Relaxed structures: I4/mmm Sr4As2O(001) on Pmc21 AlInN2(010) [wurtzite (10-10)]

3 cells of Sr4As2O(001) on 4 of AlInN2(010), with [1-10] along [100]; the film is strained by +4.6% and −3.9% in the plane and +0.1% along its normal. The learned potential PET-MAD placed the film on the substrate, for up to three pairs of terminations. DFT then relaxed up to 6 Å on each side of the interface, with the rest of the substrate held and the rest of the film rigid, and the same atoms of each slab alone.

The interface (32 Al, 18 As, 32 In, 64 N, 9 O and 36 Sr atoms), relaxed in r2SCAN+rVV10:
191
Lattice="-6.5761 0 0 -3.288 -10.7364 0 0 0 60.48" pbc="T T F"
N -6.576 -7.602 7.637
N -3.288 -7.602 7.637
N -6.577 -2.234 7.637
N -3.289 -2.234 7.637
In -6.578 -5.567 7.796
In -3.29 -5.567 7.796
In -6.578 -0.199 7.796
In -3.29 -0.199 7.796
Al -8.22 -8.075 8.421
Al -4.932 -8.075 8.421
Al -4.932 -2.707 8.421
Al -1.644 -2.707 8.421
N -8.222 -9.954 8.66
N -4.934 -9.954 8.66
N -4.934 -4.585 8.66
N -1.646 -4.585 8.66
N -8.221 -7.261 10.185
N -4.933 -7.261 10.185
N -4.933 -1.893 10.185
N -1.645 -1.893 10.185
Al -8.22 -5.391 10.4
Al -4.932 -5.391 10.4
Al -4.932 -0.023 10.4
Al -1.644 -0.023 10.4
N -6.577 -10.227 11.216
N -3.289 -10.227 11.216
N -6.577 -4.859 11.216
N -3.289 -4.859 11.216
In -6.577 -8.043 11.28
In -3.289 -8.043 11.28
In -6.577 -2.675 11.28
In -3.289 -2.675 11.28
In -6.576 -5.372 13.311
In -3.288 -5.372 13.311
In -6.576 -0.004 13.311
In -3.288 -0.004 13.311
N -6.576 -7.554 13.39
N -3.288 -7.554 13.39
N -6.576 -2.185 13.39
N -3.288 -2.185 13.39
Al -8.22 -8.063 14.254
Al -4.932 -8.063 14.254
Al -4.932 -2.695 14.254
Al -1.644 -2.695 14.254
N -8.22 -9.94 14.406
N -4.932 -9.94 14.406
N -4.932 -4.572 14.406
N -1.644 -4.572 14.406
N -8.22 -7.256 15.95
N -4.932 -7.256 15.95
N -4.932 -1.888 15.95
N -1.644 -1.888 15.95
Al -8.22 -5.379 16.102
Al -4.932 -5.379 16.102
Al -4.932 -0.011 16.102
Al -1.644 -0.011 16.102
N -6.576 -10.238 16.966
N -3.288 -10.238 16.966
In -6.576 -8.056 17.046
In -3.288 -8.056 17.046
N -6.576 -4.87 16.966
N -3.288 -4.87 16.966
In -6.576 -2.688 17.046
In -3.288 -2.688 17.046
In -6.576 -5.372 19.073
In -3.288 -5.372 19.073
In -6.576 -0.004 19.073
In -3.288 -0.004 19.073
N -6.576 -7.554 19.152
N -3.288 -7.554 19.152
N -6.576 -2.185 19.152
N -3.288 -2.185 19.152
Al -8.22 -8.063 20.016
Al -4.932 -8.063 20.016
Al -4.932 -2.695 20.016
Al -1.644 -2.695 20.016
N -8.22 -9.94 20.168
N -4.932 -9.94 20.168
N -4.932 -4.572 20.168
N -1.644 -4.572 20.168
N -8.22 -7.256 21.712
N -4.932 -7.256 21.712
N -4.932 -1.888 21.712
N -1.644 -1.888 21.712
Al -8.22 -5.379 21.864
Al -4.932 -5.379 21.864
Al -4.932 -0.011 21.864
Al -1.644 -0.011 21.864
N -6.576 -10.238 22.728
N -3.288 -10.238 22.728
N -6.576 -4.87 22.728
N -3.288 -4.87 22.728
In -6.576 -8.056 22.808
In -3.288 -8.056 22.808
In -6.576 -2.688 22.808
In -3.288 -2.688 22.808
In -3.287 -10.681 24.818
In -6.576 -5.388 24.812
In -6.576 -10.723 24.854
N -6.576 -7.554 24.914
N -3.288 -7.525 24.944
In -3.287 -5.341 24.857
N -6.576 -2.118 24.869
N -3.288 -2.179 24.956
Al -5.005 -2.662 25.737
Al -1.57 -2.662 25.738
Al -8.214 -8.06 25.803
Al -4.938 -8.06 25.803
N -8.229 -9.931 25.91
N -4.922 -9.931 25.91
N -4.964 -4.539 25.899
N -1.611 -4.539 25.9
N -8.119 -7.264 27.519
N -5.032 -7.264 27.519
N -5.014 -1.867 27.499
N -1.562 -1.867 27.501
Al -8.281 -10.678 27.645
Al -4.87 -10.678 27.644
Al -8.138 -5.375 27.623
Al -5.013 -5.375 27.621
In -3.288 -2.993 27.959
N -3.288 -4.988 28.297
N -6.575 -10.374 28.388
N -6.575 -4.833 28.525
N -3.288 -10.033 28.56
In -6.575 -8.299 28.641
In -3.287 -7.673 28.648
In -6.575 -2.697 28.747
Sr -3.277 -1.017 30.357
Sr -6.566 -5.668 30.826
Sr -3.278 -9.61 31.023
As -3.279 -6.372 31.337
As -6.567 -2.117 31.425
As -6.567 -9.008 31.538
Sr -4.896 -3.927 33.613
Sr -1.663 -3.928 33.612
Sr -8.219 -7.516 33.732
Sr -4.915 -7.516 33.732
O -6.567 -5.663 33.792
Sr -4.906 -0.374 33.813
Sr -1.651 -0.375 33.813
O -3.279 -9.382 33.914
O -3.279 -2.152 33.976
As -6.567 -9.314 35.875
As -3.279 -5.735 35.875
As -6.567 -2.156 35.875
Sr -3.28 -9.313 36.491
Sr -6.568 -5.734 36.491
Sr -3.28 -2.156 36.491
Sr -6.569 -9.313 38.995
Sr -3.281 -5.734 38.995
Sr -6.569 -2.155 38.995
As -3.281 -9.314 39.613
As -6.569 -5.735 39.613
As -3.281 -2.156 39.613
O -6.568 -9.312 41.822
Sr -8.212 -7.524 41.824
Sr -4.924 -7.524 41.823
O -3.28 -5.733 41.822
Sr -4.924 -3.945 41.824
Sr -1.635 -3.945 41.823
O -6.568 -2.155 41.822
Sr -4.924 -0.366 41.823
Sr -1.636 -0.366 41.824
As -3.279 -9.314 44.034
As -6.567 -5.735 44.034
As -3.279 -2.156 44.034
Sr -6.568 -9.313 44.651
Sr -3.28 -5.734 44.651
Sr -6.568 -2.156 44.651
Sr -3.281 -9.313 47.154
Sr -6.569 -5.734 47.154
Sr -3.281 -2.155 47.154
As -6.569 -9.314 47.773
As -3.281 -5.735 47.773
As -6.569 -2.156 47.773
Sr -8.211 -7.525 50.021
Sr -4.926 -7.524 50.021
Sr -4.923 -3.946 50.021
Sr -1.638 -3.945 50.021
Sr -4.926 -0.366 50.021
Sr -1.635 -0.368 50.021
O -3.28 -9.313 50.142
O -6.568 -5.734 50.142
O -3.28 -2.155 50.142
As -6.568 -9.33 52.215
As -3.28 -5.751 52.215
As -6.568 -2.172 52.215
Sr -3.282 -9.295 52.748
Sr -6.57 -5.716 52.748
Sr -3.282 -2.137 52.748

The strained slab of I4/mmm Sr4As2O(001) alone (18 As, 9 O and 36 Sr atoms), relaxed in r2SCAN+rVV10:
63
Lattice="-6.5761 0 0 -3.288 -10.7364 0 0 0 35.84" pbc="T T F"
Sr -3.28 -8.926 7.025
Sr -6.565 -5.339 7.022
Sr -3.28 -1.748 7.024
As -6.566 -8.955 7.533
As -3.28 -5.373 7.532
As -6.566 -1.788 7.533
O -3.279 -8.937 9.608
O -6.567 -5.358 9.602
O -3.279 -1.779 9.608
Sr -8.208 -10.723 9.727
Sr -4.916 -10.733 9.728
Sr -4.926 -7.151 9.721
Sr -8.211 -7.148 9.722
Sr -4.924 -3.568 9.723
Sr -1.64 -3.574 9.719
As -6.567 -8.94 11.973
As -3.279 -5.361 11.973
As -6.567 -1.783 11.973
Sr -3.281 -8.939 12.589
Sr -6.569 -5.361 12.589
Sr -3.281 -1.782 12.589
Sr -6.57 -8.939 15.093
Sr -3.282 -5.36 15.093
Sr -6.57 -1.782 15.093
As -3.282 -8.94 15.711
As -6.57 -5.361 15.711
As -3.282 -1.783 15.711
Sr -8.212 -10.729 17.921
Sr -4.925 -10.729 17.922
O -6.569 -8.938 17.919
Sr -4.924 -7.15 17.921
Sr -8.213 -7.15 17.922
O -3.281 -5.359 17.919
Sr -4.925 -3.571 17.922
Sr -1.636 -3.571 17.921
O -6.569 -1.781 17.919
As -3.279 -8.94 20.132
As -6.567 -5.361 20.132
As -3.279 -1.783 20.132
Sr -6.569 -8.939 20.749
Sr -3.28 -5.361 20.749
Sr -6.569 -1.782 20.749
Sr -3.282 -8.939 23.252
Sr -6.57 -5.36 23.252
Sr -3.282 -1.782 23.252
As -6.57 -8.94 23.87
As -3.282 -5.361 23.87
As -6.57 -1.783 23.87
Sr -8.214 -10.729 26.119
Sr -4.923 -10.73 26.119
Sr -8.212 -7.151 26.119
Sr -4.926 -7.15 26.119
Sr -4.923 -3.572 26.119
Sr -1.638 -3.571 26.119
O -3.28 -8.939 26.24
O -6.569 -5.36 26.24
O -3.28 -1.782 26.24
As -6.569 -8.956 28.312
As -3.281 -5.377 28.312
As -6.569 -1.798 28.312
Sr -3.283 -8.921 28.846
Sr -6.571 -5.342 28.846
Sr -3.283 -1.763 28.846
